Relaxed point defects in HfNb2C2 (R-3m)

Each is one defect in a periodic cell, named by the atoms that it adds and removes. Nearby atoms may have rearranged, and its site needn't be the most stable one. Unless it was free, the lattice is the bulk crystal's, which may come from another functional.

One C vacancy (C23Hf12Nb24), relaxed in r2SCAN:
59
Lattice="4.7884 -8.2937 0 1.5961 6.4506 7.6255 -9.5767 -5.5291 0" pbc="T T T"
Hf -3.195 -11.059 0.002
Hf -4.781 -8.29 0
Hf 1.59 -8.291 0.003
Hf -9.574 -5.527 0.003
Hf -6.387 -5.532 0.002
Hf -4.785 -2.762 0.007
Hf -1.596 -2.771 0.003
C -4.786 -11.979 1.395
C -6.39 -9.218 1.394
C -3.189 -9.204 1.405
C -0.008 -9.205 1.401
C -4.777 -6.453 1.405
C 1.587 -6.453 1.401
C -7.979 -6.449 1.395
C -6.383 -3.685 1.395
C -3.187 -3.698 1.401
C -0.007 -3.693 1.401
C -1.593 -0.92 1.397
Nb -4.802 -10.142 2.573
Nb -1.595 -10.119 2.56
Nb -6.396 -7.381 2.573
Nb -3.245 -7.403 2.627
Nb 0.05 -7.4 2.625
Nb -7.972 -4.603 2.58
Nb -4.773 -4.616 2.56
Nb -1.595 -4.551 2.625
Nb 1.577 -4.619 2.557
Nb -3.189 -1.841 2.579
Nb -0.001 -1.835 2.576
Nb -1.589 0.917 2.576
Nb 3.195 -5.523 5.039
Nb -4.79 -2.766 5.046
Nb -1.604 -2.769 5.026
Nb 1.603 -2.765 5.039
Nb 4.792 -2.763 5.039
Nb -3.2 -0.005 5.026
Nb 3.197 -0.008 5.038
Nb 1.591 2.772 5.038
Nb -1.593 -8.285 5.053
Nb -3.183 -5.53 5.053
Nb 0.007 -5.525 5.06
Nb -0.006 -0.003 5.053
C -1.596 -6.451 6.232
C -3.193 -3.689 6.225
C -0.001 -3.67 6.24
C 3.195 -3.685 6.227
C -4.791 -0.92 6.225
C -1.596 -0.921 6.237
C 1.596 -0.921 6.23
C 4.79 -0.921 6.225
C -3.179 1.834 6.24
C 0.001 1.843 6.23
C 3.177 1.834 6.238
C 1.597 4.609 6.225
Hf 0.002 -1.88 7.589
Hf -1.627 0.942 7.589
Hf 1.621 0.936 7.589
Hf 4.789 0.921 7.624
Hf 3.192 3.687 7.624
